Relaxed structures from a DFT study of the aqueous cleavage of the Si-Ge bond of Si(OH)3-GeH3 (a cluster model of SiGe) by HF2⁻; 3 further explicit waters

They can include metastable forms and fragments. Learned potentials proposed many of the starting structures.

The reactants' complex (2 F, 1 Ge, 13 H, 6 O and 1 Si atoms, charge -1, singlet), relaxed in B3LYP-D4 in a continuum of water:
23
pbc="F F F"
O -0.516 1.485 1.823
Si 0.152 1.193 0.354
O -0.97 0.991 -0.831
O 1.051 -0.189 0.501
Ge 1.47 3.088 -0.219
F -0.32 -2.244 -2.789
F -1.886 -1.441 -1.306
O -0.857 -2.236 1.074
O -2.039 -0.516 2.839
O 1.985 -1.243 -1.783
H -1.082 0.781 2.244
H -1.348 0.088 -0.998
H 1.436 -0.564 -0.34
H 2.248 2.832 -1.528
H 0.607 4.351 -0.429
H 2.504 3.406 0.882
H -1.063 -1.882 -2.112
H -0.059 -1.674 0.983
H -1.333 -2.067 0.229
H -1.795 -0.764 3.744
H -1.674 -1.238 2.265
H 1.182 -1.606 -2.222
H 2.306 -0.548 -2.379

The products' complex (2 F, 1 Ge, 13 H, 6 O and 1 Si atoms, charge -1, singlet), relaxed in B3LYP-D4 in a continuum of water:
23
pbc="F F F"
O 1.268 -1.946 -1.704
Si 0.031 -0.935 -1.404
O -0.898 -1.501 -0.198
O 0.454 0.613 -1.208
Ge -2.808 2.12 -1.462
F -0.813 -0.991 -2.781
F 0.659 1.492 1.136
O 2.482 -0.134 2.001
O -1.5 0.217 1.761
O 2.846 -2.304 0.417
H -4.168 2.834 -1.573
H -1.19 -0.886 0.533
H 0.545 0.999 -0.274
H -3.039 0.644 -1.104
H -2.076 2.216 -2.812
H -1.968 2.797 -0.368
H 3.299 0.378 2.095
H 1.88 -2.121 -0.935
H 1.798 0.518 1.673
H -1.39 -0.204 2.627
H -0.68 0.771 1.63
H 2.556 -3.064 0.944
H 2.712 -1.514 1.007

An intermediate (2 F, 1 Ge, 13 H, 6 O and 1 Si atoms, charge -1, singlet), relaxed in B3LYP-D4 in a continuum of water:
23
pbc="F F F"
O 0.661 -0.178 0.806
Si -0.379 1.099 0.168
O -1.758 0.141 0.397
O 0.369 1.018 -1.352
Ge 0.346 2.663 1.839
F 3.027 0.151 1.019
F -1.413 2.407 -0.437
O 0.96 -1.284 -2.702
O -2.214 -2.525 0.024
O 0.53 -2.692 -0.352
H 0.572 -1.081 0.408
H -2.572 0.596 0.133
H 0.006 1.657 -1.983
H 1.33 2.126 2.91
H -0.862 3.238 2.625
H 1.039 3.899 1.207
H 2.005 0.025 0.929
H 1.895 -1.255 -2.955
H 0.794 -0.428 -2.234
H -2.078 -1.563 0.211
H -2.499 -2.908 0.867
H 0.687 -2.323 -1.253
H -0.447 -2.782 -0.276

An intermediate (2 F, 1 Ge, 13 H, 6 O and 1 Si atoms, charge -1, singlet), relaxed in B3LYP-D4 in a continuum of water:
23
pbc="F F F"
O 0.982 -0.883 -1.302
Si -0.521 -0.649 -1.907
O -0.534 0.773 -2.683
O -1.689 -0.848 -0.807
Ge 0.663 -2.534 1.91
F -0.798 -1.764 -3.032
F -1.849 1.086 0.881
O -0.596 2.701 -0.799
O 0.218 0.652 2.079
O 1.757 1.488 0.149
H 1.103 -1.59 -0.631
H -0.56 1.584 -2.11
H -1.807 -0.129 -0.117
H 1.246 -2.875 0.449
H 1.703 -3.466 2.676
H -0.506 -3.612 1.833
H -0.961 3.588 -0.933
H 0.903 0.982 1.399
H -1.174 2.251 -0.13
H -0.715 0.829 1.612
H 0.343 -0.381 2.121
H 1.095 2.105 -0.235
H 1.696 0.694 -0.422
